Relaxed surfaces of SrThGaTaN3 (Cmcm)

Miller indices refer to the conventional cell with roughly a = 4.0 Å, b = 28.3 Å, c = 4.1 Å. A slab's termination, or an adsorbate's site, needn't be the most stable one. Unless it was free, the lattice is the bulk crystal's, which may come from another functional.

A (010) slab with N6Sr2Ta2Th2 beyond the crystal's formula (2 Ga, 12 N, 4 Sr, 4 Ta and 4 Th atoms), relaxed in r2SCAN:
26
Lattice="4.0058 0 0 0 4.0958 0 0 0 40.1973" pbc="T T F"
Th 0 3.072 7.869
N 0 1.024 9.12
N 2.003 3.072 9.186
Ta 2.003 1.024 9.676
N 2.003 1.024 11.56
Sr 0 3.072 11.603
N 0 3.072 14.116
Sr 2.003 1.024 14.174
Ta 0 3.072 16.004
N 0 1.024 16.452
N 2.003 3.072 16.506
Th 2.003 1.024 17.896
Ga 0 3.072 19.459
Ga 0 1.024 20.739
Th 2.003 3.072 22.301
N 2.003 1.024 23.691
N 0 3.072 23.745
Ta 0 1.024 24.193
Sr 2.003 3.072 26.023
N 0 1.024 26.082
Sr 0 1.024 28.594
N 2.003 3.072 28.637
Ta 2.003 3.072 30.521
N 2.003 1.024 31.012
N 0 3.072 31.078
Th 0 1.024 32.329

A (010) slab (2 Ga, 6 N, 2 Sr, 2 Ta and 2 Th atoms), relaxed in r2SCAN:
14
Lattice="4.0058 0 0 0 4.0958 0 0 0 27.5893" pbc="T T F"
Sr 2.003 1.024 7.846
N 0 3.072 7.805
Ta 0 3.072 9.671
N 0 1.024 10.133
N 2.003 3.072 10.196
Th 2.003 1.024 11.575
Ga 0 3.072 13.159
Ga 0 1.024 14.43
Th 2.003 3.072 16.014
N 2.003 1.024 17.393
N 0 3.072 17.456
Ta 0 1.024 17.918
Sr 2.003 3.072 19.743
N 0 1.024 19.784

A (010) slab with N12Sr4Ta4Th2 beyond the crystal's formula (4 Ga, 24 N, 8 Sr, 8 Ta and 6 Th atoms), relaxed in r2SCAN:
50
Lattice="4.0958 0 0 0 8.0116 0 0 0 40.1973" pbc="T T F"
Th 3.072 0 7.887
N 1.024 0 8.685
N 3.072 1.755 9.299
N 3.072 6.257 9.299
N 1.024 4.006 9.577
Ta 1.024 2.07 9.692
Ta 1.024 5.941 9.692
Sr 3.072 4.006 11.402
Sr 3.072 0 11.543
N 1.024 1.853 11.55
N 1.024 6.159 11.55
N 3.072 0 14.126
Sr 1.024 1.997 14.076
N 3.072 4.006 14.086
Sr 1.024 6.015 14.076
Ta 3.072 0 15.99
Ta 3.072 4.006 15.959
N 1.024 4.006 16.442
N 1.024 0 16.465
N 3.072 2.008 16.519
N 3.072 6.004 16.519
Th 1.024 2.009 17.864
Th 1.024 6.002 17.864
Ga 3.072 0 19.471
Ga 3.072 4.006 19.477
Ga 1.024 0 20.72
Ga 1.024 4.006 20.727
Th 3.072 1.997 22.333
Th 3.072 6.015 22.333
N 1.024 1.998 23.678
N 3.072 4.006 23.733
N 1.024 6.013 23.678
N 3.072 0 23.756
Ta 1.024 0 24.238
Ta 1.024 4.006 24.207
N 1.024 0 26.111
Sr 3.072 2.009 26.122
N 1.024 4.006 26.072
Sr 3.072 6.002 26.122
N 3.072 2.153 28.647
N 3.072 5.859 28.647
Sr 1.024 4.006 28.654
Sr 1.024 0 28.795
Ta 3.072 1.935 30.505
Ta 3.072 6.076 30.505
N 3.072 0 30.62
N 1.024 2.251 30.898
N 1.024 5.761 30.898
N 3.072 4.006 31.512
Th 1.024 4.006 32.31

A (010) slab with Sr2 beyond the crystal's formula (2 Ga, 6 N, 4 Sr, 2 Ta and 2 Th atoms), relaxed in r2SCAN:
16
Lattice="4.0058 0 0 0 4.0958 0 0 0 32.715" pbc="T T F"
Sr 0 3.072 7.875
N 0 3.072 10.382
Sr 2.003 1.024 10.551
Ta 0 3.072 12.287
N 0 1.024 12.717
N 2.003 3.072 12.756
Th 2.003 1.024 14.191
Ga 0 3.072 15.709
Ga 0 1.024 17.006
Th 2.003 3.072 18.524
N 2.003 1.024 19.959
N 0 3.072 19.998
Ta 0 1.024 20.428
Sr 2.003 3.072 22.164
N 0 1.024 22.333
Sr 0 1.024 24.84

A (010) slab with GaNSrTaTh beyond the crystal's formula (4 Ga, 10 N, 4 Sr, 4 Ta and 4 Th atoms), relaxed in r2SCAN:
26
Lattice="4.0058 0 0 0 4.0958 0 0 0 42.0498" pbc="T T F"
Sr 0 1.024 8.341
N 0 3.072 10.104
N 2.003 1.024 10.165
Ta 2.003 3.072 10.252
Th 0 1.024 11.792
Ga 2.003 3.072 13.102
Ga 2.003 1.024 14.438
Th 0 3.072 15.969
N 0 1.024 17.371
N 2.003 3.072 17.401
Ta 2.003 1.024 17.877
Sr 0 3.072 19.73
N 2.003 1.024 19.755
Sr 2.003 1.024 22.32
N 0 3.072 22.295
Ta 0 3.072 24.173
N 0 1.024 24.649
N 2.003 3.072 24.679
Th 2.003 1.024 26.081
Ga 0 3.072 27.611
Ga 0 1.024 28.948
Th 2.003 3.072 30.258
Ta 0 1.024 31.798
N 2.003 1.024 31.946
N 0 3.072 31.884
Sr 2.003 3.072 33.709
